Relaxed structures from a DFT study of these cases:
- the reaction O-H* + HfCl4 → O-HfCl3* + HCl on amorphous TiO2 with 4.1 OH per nm²
- the reaction HfCl4 → HfCl3* + Cl* on amorphous TiO2 with 4.1 OH per nm²
- HfCl4 adsorbed on amorphous TiO2 with 4.1 OH per nm²

They can include metastable forms and reference structures, such as a clean host or a free molecule. Learned potentials proposed many of the starting structures, and made any amorphous part.

A slab (Cl4H6HfO75Ti36), relaxed in r2SCAN+rVV10 with the first 47 atoms held:
122
Lattice="13 0 0 -6.5 11.2583 0 0 0 30" pbc="T T F"
O 7.145 3.862 6
O -3.152 5.491 6.403
O 4.19 3.112 6.476
O 3.922 0.177 6.751
Ti 8.773 4.061 6.781
O -2.293 8.465 6.923
O 9.6 2.466 7.042
Ti 5.65 3.967 7.07
Ti -2.344 6.75 7.476
Ti 3.905 1.723 7.724
O 5.365 5.664 7.66
Ti -2.189 10.043 7.885
O -0.652 6.258 7.987
Ti 9.406 1.253 8.396
O 8.118 4.448 8.43
O 4.618 8.38 8.356
O 4.009 11.092 8.418
O 5.609 2.754 8.466
O 7.615 0.843 8.588
O 2.293 1.978 8.579
O -0.467 9.516 8.633
O -3.709 9.711 8.83
Ti 5.281 6.845 9.042
O 4.681 0.531 9.054
O -3.212 6.684 9.059
O 7.301 7.459 9.077
O 1.489 4.777 9.332
O 6.505 10.214 9.358
Ti 4.756 9.804 9.48
Ti 6.247 1.338 9.596
Ti 8.244 5.801 9.605
Ti 0.102 5.889 9.558
Ti -5.104 9.102 9.731
O 9.808 2.031 9.946
O 3.756 6.204 9.909
Ti 1.299 1.832 10.098
Ti 0.307 9.35 10.187
O 2.165 9.78 10.227
O -0.526 1.768 10.281
O 6.402 5.481 10.282
O 0.693 7.411 10.531
Ti 2.87 4.807 10.566
O -1.097 5.112 10.661
O 4.293 3.589 10.766
O 5.373 8.192 10.752
O -0.17 11.157 10.923
O 1.778 0.325 10.963
O 6.776 2.566 11.086
Ti 10.99 1.434 11.201
O 8.9 5.034 11.152
O 1.808 3.083 11.338
O -1.374 8.979 11.278
O 4.386 10.731 11.271
Ti 5.803 4.259 11.448
O -4.39 8.781 11.43
Ti -2.455 4.953 11.836
Ti 2.671 10.144 11.947
O 10.7 3.064 12.15
O 1.968 5.528 12.098
O 8.776 0.73 12.162
Ti 1.529 7.301 12.264
O 3.132 8.149 12.348
Ti -2.835 8.583 12.325
O 4.681 5.601 12.358
Ti 5.072 7.516 12.365
O 0.945 9.341 12.428
O -2.473 6.767 12.52
Ti 2.166 0.067 12.728
Ti 7.451 1.838 12.695
Ti -0.726 10.38 12.66
O -2.676 10.586 12.77
O 6.788 7.006 12.988
O 11.931 1.2 13.083
Ti 1.872 3.369 13.213
O 6.297 3.889 13.322
O 5.453 9.016 13.443
O 6.286 0.708 13.49
O 2.176 1.623 13.583
O -5.578 10.352 13.637
O -2.234 4.767 13.796
O 0.484 6.894 13.821
Ti -1.45 3.029 13.881
O 0.27 3.682 13.942
Ti 5.441 10.832 13.926
O -3.798 8.2 14.043
Ti 7.297 8.374 14.026
O -1.119 9.061 13.972
O 3.495 10.544 14.043
O 8.354 2.619 14.146
H 0.5 5.97 14.124
O 3.229 4.037 14.215
Ti 4.743 4.978 14.189
Ti -3.008 6.446 14.398
O 4.345 6.722 14.643
O 8.44 5.656 14.896
Ti 7.436 4.18 15.041
H 7.111 0.433 15.068
Ti -0.205 8.179 15.285
O 10.786 2.417 15.357
O 1.301 9.128 15.391
O -1.79 6.872 15.626
O 7.867 0.447 15.682
O 5.834 4.7 15.674
O 6.669 8.135 15.694
Ti 2.761 10.176 15.674
O 5.791 11.131 15.675
Ti 9.062 1.966 15.842
Ti 4.969 7.565 16.156
H 6.319 10.484 16.166
O 3.911 9.003 16.435
O 8.157 3.31 16.535
Cl 0.805 6.388 16.768
O 9.855 0.43 16.86
H 10.824 0.443 16.927
O -0.971 8.762 16.978
O 4.947 6.576 17.639
H -0.443 9.284 17.593
H 5.346 5.698 17.685
Hf -1.617 6.8 17.76
Cl -1.859 4.463 17.951
Cl -3.877 7.414 17.951
Cl -0.739 7.495 19.823

A slab (Cl4H6HfO75Ti36), relaxed in r2SCAN+rVV10 with the first 47 atoms held:
122
Lattice="13 0 0 -6.5 11.2583 0 0 0 30" pbc="T T F"
O 7.145 3.862 6
O -3.152 5.491 6.403
O 4.19 3.112 6.476
O 3.922 0.177 6.751
Ti 8.773 4.061 6.781
O -2.293 8.465 6.923
O 9.6 2.466 7.042
Ti 5.65 3.967 7.07
Ti -2.344 6.75 7.476
Ti 3.905 1.723 7.724
O 5.365 5.664 7.66
Ti -2.189 10.043 7.885
O -0.652 6.258 7.987
Ti 9.406 1.253 8.396
O 8.118 4.448 8.43
O 4.618 8.38 8.356
O 4.009 11.092 8.418
O 5.609 2.754 8.466
O 7.615 0.843 8.588
O 2.293 1.978 8.579
O -0.467 9.516 8.633
O -3.709 9.711 8.83
Ti 5.281 6.845 9.042
O 4.681 0.531 9.054
O -3.212 6.684 9.059
O 7.301 7.459 9.077
O 1.489 4.777 9.332
O 6.505 10.214 9.358
Ti 4.756 9.804 9.48
Ti 6.247 1.338 9.596
Ti 8.244 5.801 9.605
Ti 0.102 5.889 9.558
Ti -5.104 9.102 9.731
O 9.808 2.031 9.946
O 3.756 6.204 9.909
Ti 1.299 1.832 10.098
Ti 0.307 9.35 10.187
O 2.165 9.78 10.227
O -0.526 1.768 10.281
O 6.402 5.481 10.282
O 0.693 7.411 10.531
Ti 2.87 4.807 10.566
O -1.097 5.112 10.661
O 4.293 3.589 10.766
O 5.373 8.192 10.752
O -0.17 11.157 10.923
O 1.778 0.325 10.963
O 6.778 2.569 11.08
Ti 10.991 1.433 11.2
O 8.899 5.036 11.154
O 1.807 3.082 11.341
O -1.375 8.98 11.289
O 4.384 10.732 11.268
Ti 5.803 4.261 11.449
O -4.393 8.765 11.429
Ti -2.456 4.952 11.836
Ti 2.672 10.142 11.951
O 10.699 3.059 12.148
O 1.964 5.528 12.097
O 8.768 0.725 12.163
Ti 1.524 7.301 12.271
Ti -2.845 8.576 12.327
O 4.68 5.602 12.355
Ti 5.076 7.516 12.368
O 3.128 8.147 12.351
O 0.935 9.345 12.42
O -2.462 6.766 12.525
Ti -0.73 10.396 12.643
Ti 2.168 0.079 12.731
Ti 7.452 1.847 12.691
O -2.678 10.583 12.773
O 6.792 6.999 12.992
O 11.943 1.202 13.08
Ti 1.868 3.381 13.217
O 6.302 3.891 13.319
O 5.468 9.017 13.437
O 6.269 0.725 13.477
O 2.172 1.634 13.59
O -5.563 10.351 13.635
O -2.239 4.757 13.79
O 0.47 6.88 13.822
Ti -1.454 3.021 13.881
O 0.263 3.697 13.943
Ti 5.45 10.833 13.926
O -3.786 8.199 14.048
Ti 7.307 8.369 14.023
O -1.104 9.104 14.015
O 3.517 10.546 14.029
O 8.359 2.622 14.136
H 0.391 5.939 14.059
O 3.229 4.044 14.216
Ti 4.748 4.981 14.188
Ti -2.989 6.436 14.412
O 4.353 6.726 14.639
O 8.457 5.646 14.936
H 7.118 0.408 15.022
Ti 7.442 4.176 15.045
Ti -0.193 8.2 15.274
O 1.388 9.056 15.274
O 10.779 2.412 15.356
O 7.875 0.411 15.636
O -1.744 6.845 15.599
O 5.837 4.704 15.672
O 6.684 8.131 15.69
Ti 2.769 10.148 15.652
O 5.802 11.134 15.673
Ti 9.053 1.94 15.833
Ti 4.984 7.561 16.156
H 6.301 10.469 16.17
O 3.947 9.008 16.432
O 8.129 3.268 16.532
O 9.841 0.419 16.855
H 10.807 0.437 16.942
Cl 0.791 6.505 16.91
H -1.655 9.472 16.93
O -0.913 8.855 16.959
O 4.953 6.572 17.641
H 5.347 5.692 17.683
Hf -1.578 6.906 17.8
Cl -3.737 7.885 17.832
Cl -2.138 4.622 17.89
Cl -0.846 7.345 19.966

A slab (Cl4H6HfO75Ti36), relaxed in r2SCAN+rVV10 with the first 47 atoms held:
122
Lattice="13 0 0 -6.5 11.2583 0 0 0 30" pbc="T T F"
O 7.145 3.862 6
O -3.152 5.491 6.403
O 4.19 3.112 6.476
O 3.922 0.177 6.751
Ti 8.773 4.061 6.781
O -2.293 8.465 6.923
O 9.6 2.466 7.042
Ti 5.65 3.967 7.07
Ti -2.344 6.75 7.476
Ti 3.905 1.723 7.724
O 5.365 5.664 7.66
Ti -2.189 10.043 7.885
O -0.652 6.258 7.987
Ti 9.406 1.253 8.396
O 8.118 4.448 8.43
O 4.618 8.38 8.356
O 4.009 11.092 8.418
O 5.609 2.754 8.466
O 7.615 0.843 8.588
O 2.293 1.978 8.579
O -0.467 9.516 8.633
O -3.709 9.711 8.83
Ti 5.281 6.845 9.042
O 4.681 0.531 9.054
O -3.212 6.684 9.059
O 7.301 7.459 9.077
O 1.489 4.777 9.332
O 6.505 10.214 9.358
Ti 4.756 9.804 9.48
Ti 6.247 1.338 9.596
Ti 8.244 5.801 9.605
Ti 0.102 5.889 9.558
Ti -5.104 9.102 9.731
O 9.808 2.031 9.946
O 3.756 6.204 9.909
Ti 1.299 1.832 10.098
Ti 0.307 9.35 10.187
O 2.165 9.78 10.227
O -0.526 1.768 10.281
O 6.402 5.481 10.282
O 0.693 7.411 10.531
Ti 2.87 4.807 10.566
O -1.097 5.112 10.661
O 4.293 3.589 10.766
O 5.373 8.192 10.752
O -0.17 11.157 10.923
O 1.778 0.325 10.963
O 6.782 2.571 11.126
Ti 10.988 1.426 11.202
O 8.889 5.038 11.156
O -1.401 8.989 11.241
O 1.809 3.082 11.342
O 4.38 10.73 11.264
Ti 5.803 4.252 11.438
O -4.405 8.781 11.443
Ti -2.458 4.958 11.829
Ti 2.672 10.101 11.948
O 10.699 3.056 12.145
O 1.958 5.522 12.092
O 8.804 0.71 12.213
O 4.647 5.601 12.298
Ti 1.501 7.299 12.296
O 3.123 8.159 12.316
Ti -2.819 8.586 12.32
Ti 5.048 7.531 12.355
O 0.928 9.338 12.394
O -2.45 6.774 12.501
Ti 2.153 0.071 12.735
Ti 7.478 1.804 12.708
Ti -0.74 10.382 12.659
O -2.692 10.612 12.74
O 6.774 6.974 12.989
O 11.896 1.184 13.13
Ti 1.852 3.378 13.215
O 6.191 3.936 13.407
O 5.492 9.026 13.389
O 6.274 0.705 13.493
O 2.161 1.64 13.584
O -5.562 10.346 13.674
O -2.213 4.768 13.764
Ti -1.473 3.019 13.882
O 0.529 6.907 13.854
O -1.178 9.054 13.9
O 0.252 3.669 13.953
Ti 7.315 8.355 13.98
Ti 5.419 10.809 13.971
O 8.301 2.708 14.129
Ti 4.697 5.01 14.094
H 0.404 5.972 14.08
O -3.812 8.168 14.051
O 3.532 10.472 14.103
O 3.218 4.043 14.238
Ti -2.911 6.45 14.41
O 4.225 6.82 14.436
H 7.076 0.385 15.047
O 8.527 5.598 14.99
Ti 7.376 4.285 15.08
O 1.353 9.117 15.163
O 10.708 2.526 15.38
Ti -0.352 8.267 15.37
O -1.666 6.866 15.534
O 7.879 0.424 15.597
O 5.805 5.215 15.637
O 6.622 8.046 15.662
Ti 2.679 10.095 15.706
O 5.765 11.053 15.734
Ti 8.99 1.982 15.815
Ti 5.017 7.275 15.975
H 6.28 10.426 16.259
O 7.979 3.289 16.526
O 3.815 8.657 16.479
O -0.938 9.308 16.688
O 9.878 0.496 16.766
H 10.85 0.528 16.772
Cl 1.168 6.787 16.985
H -0.408 9.578 17.454
O 4.391 6.489 17.637
H 4.616 5.626 17.996
Cl 1.606 9.906 18.333
Hf 3.027 7.931 18.386
Cl 4.773 9.121 19.446
Cl 2.427 6.588 20.204

A slab (Cl4H6HfO75Ti36), relaxed in r2SCAN+rVV10 with the first 47 atoms held:
122
Lattice="13 0 0 -6.5 11.2583 0 0 0 30" pbc="T T F"
O 7.145 3.862 6
O -3.152 5.491 6.403
O 4.19 3.112 6.476
O 3.922 0.177 6.751
Ti 8.773 4.061 6.781
O -2.293 8.465 6.923
O 9.6 2.466 7.042
Ti 5.65 3.967 7.07
Ti -2.344 6.75 7.476
Ti 3.905 1.723 7.724
O 5.365 5.664 7.66
Ti -2.189 10.043 7.885
O -0.652 6.258 7.987
Ti 9.406 1.253 8.396
O 8.118 4.448 8.43
O 4.618 8.38 8.356
O 4.009 11.092 8.418
O 5.609 2.754 8.466
O 7.615 0.843 8.588
O 2.293 1.978 8.579
O -0.467 9.516 8.633
O -3.709 9.711 8.83
Ti 5.281 6.845 9.042
O 4.681 0.531 9.054
O -3.212 6.684 9.059
O 7.301 7.459 9.077
O 1.489 4.777 9.332
O 6.505 10.214 9.358
Ti 4.756 9.804 9.48
Ti 6.247 1.338 9.596
Ti 8.244 5.801 9.605
Ti 0.102 5.889 9.558
Ti -5.104 9.102 9.731
O 9.808 2.031 9.946
O 3.756 6.204 9.909
Ti 1.299 1.832 10.098
Ti 0.307 9.35 10.187
O 2.165 9.78 10.227
O -0.526 1.768 10.281
O 6.402 5.481 10.282
O 0.693 7.411 10.531
Ti 2.87 4.807 10.566
O -1.097 5.112 10.661
O 4.293 3.589 10.766
O 5.373 8.192 10.752
O -0.17 11.157 10.923
O 1.778 0.325 10.963
O 6.782 2.571 11.125
Ti 10.988 1.426 11.202
O 8.889 5.037 11.156
O -1.402 8.989 11.24
O 1.809 3.082 11.343
O 4.38 10.73 11.264
Ti 5.804 4.251 11.438
O -4.404 8.783 11.443
Ti -2.458 4.957 11.829
Ti 2.671 10.103 11.949
O 10.699 3.056 12.145
O 1.958 5.522 12.092
O 8.802 0.711 12.213
O 4.648 5.6 12.299
Ti 1.501 7.298 12.296
O 3.122 8.158 12.317
Ti -2.818 8.586 12.321
Ti 5.047 7.529 12.354
O 0.927 9.339 12.394
O -2.451 6.773 12.502
Ti 2.151 0.068 12.735
Ti 7.477 1.806 12.709
Ti -0.74 10.383 12.657
O -2.692 10.612 12.741
O 6.774 6.973 12.988
O 11.896 1.184 13.13
Ti 1.852 3.375 13.215
O 6.193 3.933 13.405
O 5.488 9.023 13.393
O 6.273 0.706 13.492
O 2.156 1.636 13.585
O -5.566 10.344 13.672
O -2.213 4.768 13.765
Ti -1.473 3.019 13.882
O 0.527 6.906 13.854
O -1.181 9.053 13.898
O 0.252 3.67 13.952
Ti 7.313 8.352 13.981
Ti 5.419 10.807 13.969
O 8.303 2.707 14.13
Ti 4.698 5.006 14.096
H 0.396 5.971 14.077
O -3.814 8.168 14.051
O 3.529 10.471 14.099
O 3.22 4.037 14.236
Ti -2.913 6.45 14.41
O 4.222 6.815 14.439
H 7.075 0.385 15.046
O 8.527 5.599 14.992
Ti 7.378 4.283 15.081
O 1.35 9.117 15.161
O 10.71 2.525 15.382
Ti -0.354 8.268 15.367
O -1.667 6.866 15.534
O 7.878 0.424 15.597
O 5.806 5.207 15.636
O 6.62 8.043 15.664
Ti 2.676 10.097 15.702
O 5.762 11.05 15.732
Ti 8.991 1.981 15.816
Ti 5.011 7.28 15.975
H 6.273 10.42 16.259
O 7.982 3.289 16.528
O 3.812 8.66 16.478
O -0.94 9.31 16.685
O 9.877 0.494 16.766
H 10.849 0.525 16.771
Cl 1.167 6.788 16.987
H -0.411 9.579 17.452
O 4.388 6.491 17.636
H 4.612 5.627 17.992
Cl 1.602 9.906 18.337
Hf 3.023 7.933 18.388
Cl 4.773 9.125 19.442
Cl 2.429 6.592 20.208

A slab (Cl4H6HfO75Ti36), relaxed in r2SCAN+rVV10 with the first 47 atoms held:
122
Lattice="13 0 0 -6.5 11.2583 0 0 0 30" pbc="T T F"
O 7.145 3.862 6
O -3.152 5.491 6.403
O 4.19 3.112 6.476
O 3.922 0.177 6.751
Ti 8.773 4.061 6.781
O -2.293 8.465 6.923
O 9.6 2.466 7.042
Ti 5.65 3.967 7.07
Ti -2.344 6.75 7.476
Ti 3.905 1.723 7.724
O 5.365 5.664 7.66
Ti -2.189 10.043 7.885
O -0.652 6.258 7.987
Ti 9.406 1.253 8.396
O 8.118 4.448 8.43
O 4.618 8.38 8.356
O 4.009 11.092 8.418
O 5.609 2.754 8.466
O 7.615 0.843 8.588
O 2.293 1.978 8.579
O -0.467 9.516 8.633
O -3.709 9.711 8.83
Ti 5.281 6.845 9.042
O 4.681 0.531 9.054
O -3.212 6.684 9.059
O 7.301 7.459 9.077
O 1.489 4.777 9.332
O 6.505 10.214 9.358
Ti 4.756 9.804 9.48
Ti 6.247 1.338 9.596
Ti 8.244 5.801 9.605
Ti 0.102 5.889 9.558
Ti -5.104 9.102 9.731
O 9.808 2.031 9.946
O 3.756 6.204 9.909
Ti 1.299 1.832 10.098
Ti 0.307 9.35 10.187
O 2.165 9.78 10.227
O -0.526 1.768 10.281
O 6.402 5.481 10.282
O 0.693 7.411 10.531
Ti 2.87 4.807 10.566
O -1.097 5.112 10.661
O 4.293 3.589 10.766
O 5.373 8.192 10.752
O -0.17 11.157 10.923
O 1.778 0.325 10.963
O 6.782 2.567 11.124
Ti 10.99 1.424 11.201
O 8.89 5.034 11.155
O -1.4 8.989 11.229
O 1.806 3.086 11.343
O 4.375 10.733 11.26
Ti 5.805 4.251 11.44
O -4.411 8.774 11.441
Ti -2.455 4.953 11.826
Ti 2.676 10.09 11.951
O 1.95 5.519 12.097
O 8.798 0.694 12.218
O 10.691 3.053 12.152
O 4.644 5.591 12.297
Ti 1.492 7.3 12.306
O 3.115 8.146 12.328
Ti -2.821 8.588 12.308
Ti 5.062 7.525 12.358
O 0.924 9.341 12.403
O -2.452 6.775 12.486
Ti -0.747 10.405 12.637
Ti 2.165 0.108 12.742
Ti 7.478 1.796 12.705
O -2.69 10.622 12.718
O 6.787 6.975 12.961
O 11.902 1.182 13.123
Ti 1.877 3.419 13.22
O 5.529 9.057 13.323
O 6.204 3.934 13.411
O 6.265 0.707 13.493
O 2.233 1.685 13.581
O -5.535 10.38 13.686
O -2.163 4.782 13.76
Ti -1.462 3.015 13.878
O 0.523 6.906 13.878
Ti 7.325 8.373 13.942
O -1.193 9.067 13.884
O 0.273 3.652 13.96
H 0.301 5.974 14.039
O -3.803 8.171 14.034
Ti 5.419 10.805 13.965
O 8.311 2.679 14.124
Ti 4.73 5.042 14.102
O 3.54 10.44 14.118
O 3.199 4.141 14.284
Ti -2.915 6.454 14.394
O 4.341 6.855 14.433
O 8.558 5.566 14.976
H 7.07 0.334 15.088
Ti 7.404 4.257 15.083
O 1.368 9.017 15.235
O 10.717 2.506 15.366
Ti -0.398 8.315 15.352
O -1.701 6.912 15.537
O 7.89 0.37 15.609
O 5.875 5.225 15.639
O 6.635 8.041 15.603
Ti 2.71 10.029 15.736
O 5.783 11.032 15.733
Ti 9.001 1.935 15.801
Ti 5.099 7.177 16.061
H 6.322 10.391 16.216
H 2.927 5.558 16.352
O 8.01 3.246 16.522
O 3.826 8.608 16.467
O -0.944 9.425 16.643
O 9.911 0.46 16.748
H 10.884 0.492 16.716
O 3.564 5.995 16.931
Cl 0.728 6.696 17.219
H -0.435 9.664 17.429
Hf 2.863 7.549 18.091
Cl 1.817 9.75 18.319
Cl 5.411 7.379 18.516
Cl 2.567 6.892 20.308

A slab (Cl4H6HfO75Ti36), relaxed in r2SCAN+rVV10 with the first 47 atoms held:
122
Lattice="13 0 0 -6.5 11.2583 0 0 0 30" pbc="T T F"
O 7.145 3.862 6
O -3.152 5.491 6.403
O 4.19 3.112 6.476
O 3.922 0.177 6.751
Ti 8.773 4.061 6.781
O -2.293 8.465 6.923
O 9.6 2.466 7.042
Ti 5.65 3.967 7.07
Ti -2.344 6.75 7.476
Ti 3.905 1.723 7.724
O 5.365 5.664 7.66
Ti -2.189 10.043 7.885
O -0.652 6.258 7.987
Ti 9.406 1.253 8.396
O 8.118 4.448 8.43
O 4.618 8.38 8.356
O 4.009 11.092 8.418
O 5.609 2.754 8.466
O 7.615 0.843 8.588
O 2.293 1.978 8.579
O -0.467 9.516 8.633
O -3.709 9.711 8.83
Ti 5.281 6.845 9.042
O 4.681 0.531 9.054
O -3.212 6.684 9.059
O 7.301 7.459 9.077
O 1.489 4.777 9.332
O 6.505 10.214 9.358
Ti 4.756 9.804 9.48
Ti 6.247 1.338 9.596
Ti 8.244 5.801 9.605
Ti 0.102 5.889 9.558
Ti -5.104 9.102 9.731
O 9.808 2.031 9.946
O 3.756 6.204 9.909
Ti 1.299 1.832 10.098
Ti 0.307 9.35 10.187
O 2.165 9.78 10.227
O -0.526 1.768 10.281
O 6.402 5.481 10.282
O 0.693 7.411 10.531
Ti 2.87 4.807 10.566
O -1.097 5.112 10.661
O 4.293 3.589 10.766
O 5.373 8.192 10.752
O -0.17 11.157 10.923
O 1.778 0.325 10.963
O 6.783 2.569 11.068
Ti 10.989 1.432 11.201
O 8.892 5.033 11.152
O 1.81 3.081 11.341
O -1.361 8.983 11.312
O 4.387 10.726 11.282
Ti 5.809 4.258 11.446
O -4.404 8.764 11.426
Ti -2.46 4.953 11.828
Ti 2.664 10.157 11.959
O 10.706 3.064 12.139
O 1.971 5.529 12.098
O 8.769 0.734 12.163
Ti 1.54 7.306 12.258
O 3.137 8.144 12.345
Ti -2.86 8.579 12.315
O 4.695 5.598 12.361
Ti 5.082 7.506 12.367
O 0.943 9.346 12.442
O -2.464 6.775 12.5
Ti 2.158 0.073 12.732
Ti 7.448 1.868 12.691
Ti -0.731 10.408 12.65
O -2.682 10.575 12.774
O 6.807 7.004 12.99
O 11.911 1.194 13.093
Ti 1.88 3.377 13.216
O 6.337 3.879 13.303
O 6.261 0.75 13.463
O 5.454 8.993 13.471
O 2.152 1.626 13.594
O -5.584 10.344 13.611
O -2.225 4.768 13.772
O 0.464 6.873 13.801
Ti -1.437 3.027 13.871
O 0.273 3.718 13.937
Ti 5.398 10.812 13.925
H 0.352 5.922 13.977
O -3.774 8.216 14.037
Ti 7.315 8.375 14.023
O 8.394 2.632 14.121
O -1.066 9.174 14.084
O 3.477 10.515 14.062
O 3.247 4.021 14.21
Ti 4.766 4.968 14.196
Ti -2.967 6.444 14.396
O 4.361 6.699 14.653
O 8.483 5.66 14.977
H 7.089 0.401 15.071
Ti 7.477 4.184 15.054
Ti -0.259 8.106 15.25
O 10.815 2.484 15.376
O 1.369 8.96 15.449
O -1.721 6.891 15.536
O 7.882 0.409 15.634
O 5.869 4.693 15.654
O 6.74 8.131 15.711
Ti 2.721 10.114 15.716
O 5.823 11.139 15.658
Ti 9.083 1.935 15.795
H 6.307 10.455 16.143
Ti 5.025 7.552 16.158
O 4.002 8.998 16.399
O 8.191 3.263 16.531
H 10.907 0.444 16.736
O 9.933 0.447 16.771
Cl 1.147 6.204 16.787
O -0.636 8.623 17.139
H -1.537 8.365 17.374
O 4.947 6.62 17.666
H 4.317 6.669 18.404
Hf 0.812 7.853 18.52
Cl 1.741 10.009 18.572
Cl 2.531 6.857 19.829
Cl -0.93 7.494 20.003

A slab (H6O75Ti36), relaxed in r2SCAN+rVV10 with the first 47 atoms held:
117
Lattice="13 0 0 -6.5 11.2583 0 0 0 30" pbc="T T F"
O 7.145 3.862 6
O -3.152 5.491 6.403
O 4.19 3.112 6.476
O 3.922 0.177 6.751
Ti 8.773 4.061 6.781
O -2.293 8.465 6.923
O 9.6 2.466 7.042
Ti 5.65 3.967 7.07
Ti -2.344 6.75 7.476
Ti 3.905 1.723 7.724
O 5.365 5.664 7.66
Ti -2.189 10.043 7.885
O -0.652 6.258 7.987
Ti 9.406 1.253 8.396
O 8.118 4.448 8.43
O 4.618 8.38 8.356
O 4.009 11.092 8.418
O 5.609 2.754 8.466
O 7.615 0.843 8.588
O 2.293 1.978 8.579
O -0.467 9.516 8.633
O -3.709 9.711 8.83
Ti 5.281 6.845 9.042
O 4.681 0.531 9.054
O -3.212 6.684 9.059
O 7.301 7.459 9.077
O 1.489 4.777 9.332
O 6.505 10.214 9.358
Ti 4.756 9.804 9.48
Ti 6.247 1.338 9.596
Ti 8.244 5.801 9.605
Ti 0.102 5.889 9.558
Ti -5.104 9.102 9.731
O 9.808 2.031 9.946
O 3.756 6.204 9.909
Ti 1.299 1.832 10.098
Ti 0.307 9.35 10.187
O 2.165 9.78 10.227
O -0.526 1.768 10.281
O 6.402 5.481 10.282
O 0.693 7.411 10.531
Ti 2.87 4.807 10.566
O -1.097 5.112 10.661
O 4.293 3.589 10.766
O 5.373 8.192 10.752
O -0.17 11.157 10.923
O 1.778 0.325 10.963
O 6.78 2.568 11.073
Ti 10.989 1.424 11.198
O 8.905 5.04 11.155
O 1.808 3.08 11.344
O -1.39 8.982 11.253
O 4.386 10.726 11.274
Ti 5.808 4.258 11.444
O -4.386 8.758 11.431
Ti -2.451 4.95 11.84
Ti 2.662 10.127 11.958
O 1.958 5.519 12.099
O 8.767 0.724 12.158
O 10.703 3.055 12.151
Ti 1.507 7.295 12.301
Ti -2.822 8.576 12.327
O 4.686 5.586 12.365
Ti 5.07 7.502 12.36
O 3.122 8.133 12.359
O 0.93 9.361 12.428
O -2.438 6.761 12.534
Ti -0.755 10.43 12.613
Ti 2.144 0.082 12.73
Ti 7.456 1.844 12.68
O -2.699 10.621 12.717
O 6.794 6.989 12.991
O 11.906 1.18 13.092
Ti 1.87 3.388 13.216
O 6.341 3.893 13.315
O 6.261 0.738 13.472
O 5.448 8.985 13.456
O 2.155 1.641 13.59
O -5.593 10.34 13.623
O -2.223 4.746 13.799
Ti -1.459 2.998 13.887
O 0.51 6.919 13.868
O -1.194 9.118 13.902
Ti 5.401 10.798 13.92
O 0.257 3.668 13.951
H 0.27 5.987 13.999
Ti 7.322 8.365 14.007
O 3.461 10.487 14.021
O 8.375 2.59 14.137
O -3.782 8.173 14.059
O 3.255 4.026 14.215
Ti 4.782 4.951 14.192
Ti -2.928 6.438 14.435
O 4.381 6.69 14.66
H 7.082 0.373 14.995
O 8.524 5.616 15.008
Ti 7.494 4.156 15.057
Ti -0.439 8.312 15.318
O 10.778 2.396 15.383
O 1.352 8.878 15.43
O 7.828 0.338 15.623
O -1.629 6.864 15.557
Ti 2.685 10.035 15.638
O 5.88 4.66 15.681
O 6.723 8.136 15.693
O 5.773 11.103 15.666
Ti 9.054 1.863 15.807
Ti 5.016 7.563 16.142
H 6.284 10.424 16.131
O 3.958 8.981 16.433
O 8.177 3.205 16.541
O -0.985 9.294 16.733
O 9.805 0.331 16.831
H 10.776 0.309 16.88
H -0.523 10.021 17.158
H 5.372 5.654 17.541
O 4.998 6.543 17.619
